Relaxed structures: R-3m NaScO2(0001) on P63mc GaN(0001)A

4 cells of NaScO2(0001) on 4 of GaN(0001)A, with [11-20] along [11-20]; the film is strained by +0.9% and +0.9% in the plane and −0.3% along its normal. The learned potential PET-MAD placed the film on the substrate, for up to three pairs of terminations. DFT then relaxed up to 6 Å on each side of the interface, with the rest of the substrate held and the rest of the film rigid, and the same atoms of each slab alone.

The interface (36 Ga, 36 N, 16 Na, 32 O and 16 Sc atoms), relaxed in r2SCAN+rVV10:
136
Lattice="6.3647 0 0 -3.1824 5.512 0 0 0 60.48" pbc="T T F"
Ga 3.207 3.675 7.799
N 3.183 3.672 9.731
N 1.587 0.918 9.878
N 4.774 0.918 9.877
N -0.002 3.671 9.879
Ga -0.001 1.836 10.271
Ga 3.182 1.805 10.323
Ga -1.565 4.608 10.324
Ga 1.565 4.607 10.321
N 0.001 1.837 12.335
N 3.183 1.847 12.331
N -1.599 4.588 12.332
N 1.6 4.588 12.331
Ga 1.589 0.92 12.904
Ga 4.778 0.92 12.903
Ga 0.001 3.671 12.903
Ga 3.183 3.675 12.928
N 1.591 0.919 14.887
N 4.774 0.919 14.887
N 0 3.675 14.887
N 3.182 3.675 14.887
Ga 0 1.837 15.526
Ga 3.182 1.837 15.526
Ga -1.591 4.593 15.526
Ga 1.591 4.593 15.526
N 0 1.837 17.479
N 3.182 1.837 17.479
N -1.591 4.593 17.479
N 1.591 4.593 17.479
Ga 1.591 0.919 18.117
Ga 4.774 0.919 18.117
Ga 0 3.675 18.117
Ga 3.182 3.675 18.117
N 1.591 0.919 20.07
N 4.774 0.919 20.07
N 0 3.675 20.07
N 3.182 3.675 20.07
Ga 0 1.837 20.709
Ga 3.182 1.837 20.709
Ga -1.591 4.593 20.709
Ga 1.591 4.593 20.709
N 0 1.837 22.661
N 3.182 1.837 22.661
N -1.591 4.593 22.661
N 1.591 4.593 22.661
Ga 1.591 0.919 23.3
Ga 4.774 0.919 23.3
Ga 0 3.675 23.3
Ga 3.182 3.675 23.3
N 1.591 0.919 25.253
N 4.774 0.919 25.253
N 0 3.675 25.253
N 3.182 3.675 25.253
Ga 0 1.837 25.892
Ga 3.182 1.837 25.892
Ga -1.591 4.593 25.892
Ga 1.591 4.593 25.892
N -0.007 1.821 27.837
N 3.188 1.821 27.837
N 1.591 4.629 27.816
N -1.592 4.595 27.879
Ga 0.062 3.656 28.443
Ga 3.119 3.656 28.444
Ga 1.591 0.953 28.452
Ga 4.773 0.916 28.592
N 0.042 3.677 30.354
N 3.135 3.68 30.354
N 1.592 0.92 30.499
N 4.774 1.049 30.518
Ga -1.593 4.488 30.474
Ga -0.003 1.962 31.031
Ga 3.187 1.965 31.028
Na 0.359 5.146 31.913
Na 2.818 5.144 31.913
O -0.016 1.695 33.123
O 3.196 1.694 33.124
O -1.593 4.456 33.248
O 1.589 4.44 33.466
Sc 1.59 0.775 34.25
Sc -0.011 3.513 34.327
Sc 3.19 3.513 34.327
Sc 4.771 0.778 34.403
O 1.589 2.567 35.402
O 4.772 2.602 35.433
O -0.025 5.402 35.41
O 3.204 5.402 35.409
Na 0.018 1.69 37.011
Na 3.159 1.69 37.011
Na 1.589 4.444 37.006
Na -1.594 4.471 36.998
O 1.588 0.777 38.566
O 4.77 0.777 38.566
O -0.003 3.533 38.566
O 3.179 3.533 38.566
Sc 1.588 2.615 39.669
Sc 4.77 2.615 39.669
Sc -0.003 5.371 39.669
Sc 3.179 5.371 39.669
O -0.003 1.696 40.771
O 3.179 1.696 40.771
O -1.595 4.452 40.771
O 1.588 4.452 40.771
Na 1.588 0.778 42.338
Na 4.77 0.778 42.338
Na -0.003 3.534 42.338
Na 3.179 3.534 42.338
O 1.588 2.614 43.904
O 4.77 2.614 43.904
O -0.003 5.37 43.904
O 3.179 5.37 43.904
Sc -0.003 1.696 45.007
Sc 3.179 1.696 45.007
Sc -1.595 4.452 45.007
Sc 1.588 4.452 45.007
O 1.588 0.777 46.109
O 4.77 0.777 46.109
O -0.003 3.533 46.109
O 3.179 3.533 46.109
Na 1.587 2.605 47.672
Na 4.77 2.605 47.672
Na -0.003 5.381 47.693
Na 3.179 5.381 47.693
O -0.004 1.67 49.243
O 3.178 1.67 49.243
O -1.596 4.472 49.217
O 1.586 4.472 49.217
Sc -0.005 3.515 50.27
Sc 3.178 3.515 50.27
Sc 1.585 0.806 50.396
Sc 4.768 0.806 50.396
O 1.587 2.651 51.349
O 4.769 2.651 51.349
O -0.004 5.318 51.451
O 3.179 5.318 51.451
Na -1.593 4.384 52.741
Na 1.589 4.384 52.741

The strained slab of R-3m NaScO2(0001) alone (16 Na, 32 O and 16 Sc atoms), relaxed in r2SCAN+rVV10:
64
Lattice="6.3647 0 0 -3.1824 5.512 0 0 0 34.56" pbc="T T F"
Na -0.003 5.447 6.886
Na 3.18 5.447 6.886
O -1.594 4.512 8.127
O 1.588 4.512 8.127
O -0.003 1.663 8.237
O 3.179 1.663 8.237
Sc -0.003 3.508 9.196
Sc 3.179 3.508 9.196
Sc 1.588 0.801 9.331
Sc 4.77 0.801 9.331
O 1.588 2.649 10.343
O 4.771 2.649 10.343
O -0.003 5.353 10.376
O 3.179 5.353 10.376
Na -0.003 1.715 11.947
Na 3.179 1.716 11.947
Na -1.594 4.447 11.923
Na 1.588 4.447 11.923
O 1.588 0.785 13.511
O 4.77 0.785 13.511
O -0.004 3.541 13.511
O 3.179 3.541 13.511
Sc 1.588 2.623 14.614
Sc 4.77 2.623 14.614
Sc -0.004 5.379 14.614
Sc 3.179 5.379 14.614
O -0.004 1.704 15.715
O 3.179 1.704 15.715
O -1.595 4.46 15.715
O 1.588 4.46 15.715
Na 1.588 0.786 17.282
Na 4.77 0.786 17.282
Na -0.004 3.542 17.282
Na 3.179 3.542 17.282
O 1.588 2.623 18.848
O 4.77 2.623 18.848
O -0.004 5.378 18.848
O 3.179 5.378 18.848
Sc -0.004 1.704 19.951
Sc 3.179 1.704 19.951
Sc -1.595 4.46 19.951
Sc 1.588 4.46 19.951
O 1.588 0.785 21.053
O 4.77 0.785 21.053
O -0.004 3.541 21.053
O 3.179 3.541 21.053
Na 1.587 2.613 22.616
Na 4.77 2.613 22.616
Na -0.003 5.389 22.638
Na 3.179 5.389 22.638
O -0.004 1.678 24.187
O 3.178 1.678 24.187
O -1.596 4.48 24.161
O 1.586 4.48 24.161
Sc -0.005 3.523 25.214
Sc 3.177 3.523 25.214
Sc 1.585 0.814 25.34
Sc 4.767 0.814 25.34
O 1.587 2.659 26.293
O 4.769 2.659 26.293
O -0.004 5.327 26.395
O 3.179 5.327 26.395
Na -1.593 4.392 27.685
Na 1.589 4.392 27.685

The interface (36 Ga, 36 N, 16 Na, 32 O and 16 Sc atoms), relaxed in r2SCAN+rVV10:
136
Lattice="6.3647 0 0 -3.1824 5.512 0 0 0 60.48" pbc="T T F"
N 1.593 0.886 7.413
N -0.026 3.689 7.415
N 3.21 3.69 7.413
Ga 0.217 1.96 8.02
Ga 2.969 1.961 8.019
Ga 1.592 4.343 8.02
Ga -1.589 4.594 7.957
N -0.011 1.831 9.953
N 3.195 1.831 9.952
N -1.59 4.594 9.977
N 1.592 4.606 9.952
Ga 1.593 0.893 10.588
Ga 4.774 0.918 10.586
Ga -0.022 3.688 10.587
Ga 3.207 3.688 10.587
N 1.591 0.919 12.536
N 4.774 0.919 12.536
N 0 3.675 12.536
N 3.182 3.675 12.536
Ga 0 1.837 13.175
Ga 3.182 1.837 13.175
Ga -1.591 4.593 13.175
Ga 1.591 4.593 13.175
N 0 1.837 15.127
N 3.182 1.837 15.127
N -1.591 4.593 15.127
N 1.591 4.593 15.127
Ga 1.591 0.919 15.766
Ga 4.774 0.919 15.766
Ga 0 3.675 15.766
Ga 3.182 3.675 15.766
N 1.591 0.919 17.719
N 4.774 0.919 17.719
N 0 3.675 17.719
N 3.182 3.675 17.719
Ga 0 1.837 18.358
Ga 3.182 1.837 18.358
Ga -1.591 4.593 18.358
Ga 1.591 4.593 18.358
N 0 1.837 20.31
N 3.182 1.837 20.31
N -1.591 4.593 20.31
N 1.591 4.593 20.31
Ga 1.591 0.919 20.949
Ga 4.774 0.919 20.949
Ga 0 3.675 20.949
Ga 3.182 3.675 20.949
N 1.591 0.919 22.901
N 4.774 0.919 22.901
N 0 3.675 22.901
N 3.182 3.675 22.901
Ga 0 1.837 23.54
Ga 3.182 1.837 23.54
Ga -1.591 4.593 23.54
Ga 1.591 4.593 23.54
N -0.03 1.823 25.512
N 3.211 1.823 25.512
N -1.592 4.594 25.473
N 1.591 4.628 25.512
Ga 1.591 0.938 26.066
Ga 0.015 3.668 26.073
Ga 3.166 3.668 26.073
Ga 4.773 0.919 26.305
N 1.59 0.903 27.999
N -0.015 3.688 28.009
N 3.195 3.688 28.009
Ga -1.592 4.596 28.283
N 4.773 0.92 28.468
Ga 0.169 1.931 28.874
Ga 3.011 1.931 28.874
Ga 1.59 4.407 28.903
N 1.59 2.761 30.051
Na 0.114 2.739 32.124
Na 3.05 2.739 32.126
O 1.58 1.79 33.543
O 4.763 1.81 33.456
O -0.002 4.46 33.583
O 3.162 4.461 33.583
Sc -0.011 0.804 34.528
Sc 3.171 0.804 34.528
Sc -1.602 3.597 34.627
Sc 1.58 3.598 34.676
O -0.02 2.648 35.725
O 3.179 2.647 35.725
O -1.603 5.442 35.685
O 1.58 5.453 35.693
Na 1.578 1.734 37.262
Na 4.761 1.741 37.26
Na -0.019 4.52 37.278
Na 3.177 4.52 37.278
O -0.013 0.833 38.853
O 3.17 0.833 38.853
O -1.604 3.589 38.853
O 1.578 3.589 38.853
Sc -0.013 2.671 39.956
Sc 3.17 2.671 39.956
Sc -1.604 5.427 39.956
Sc 1.578 5.427 39.956
O 1.578 1.752 41.057
O 4.761 1.752 41.057
O -0.013 4.508 41.057
O 3.17 4.508 41.057
Na -0.013 0.834 42.624
Na 3.17 0.834 42.624
Na -1.604 3.59 42.624
Na 1.578 3.59 42.624
O -0.013 2.671 44.19
O 3.17 2.671 44.19
O -1.604 5.427 44.19
O 1.578 5.427 44.19
Sc 1.578 1.752 45.293
Sc 4.761 1.752 45.293
Sc -0.013 4.508 45.293
Sc 3.17 4.508 45.293
O -0.013 0.833 46.395
O 3.17 0.833 46.395
O -1.604 3.589 46.395
O 1.578 3.589 46.395
Na -0.013 2.681 47.98
Na 3.17 2.681 47.98
Na -1.605 5.417 47.959
Na 1.578 5.417 47.959
O 1.577 1.772 49.503
O 4.759 1.772 49.503
O -0.014 4.482 49.529
O 3.169 4.482 49.529
Sc -0.014 0.815 50.556
Sc 3.168 0.815 50.556
Sc -1.607 3.618 50.682
Sc 1.576 3.618 50.682
O -1.605 5.463 51.635
O 1.578 5.463 51.635
O -0.013 2.619 51.737
O 3.169 2.619 51.737
Na 1.58 1.685 53.027
Na 4.762 1.685 53.027
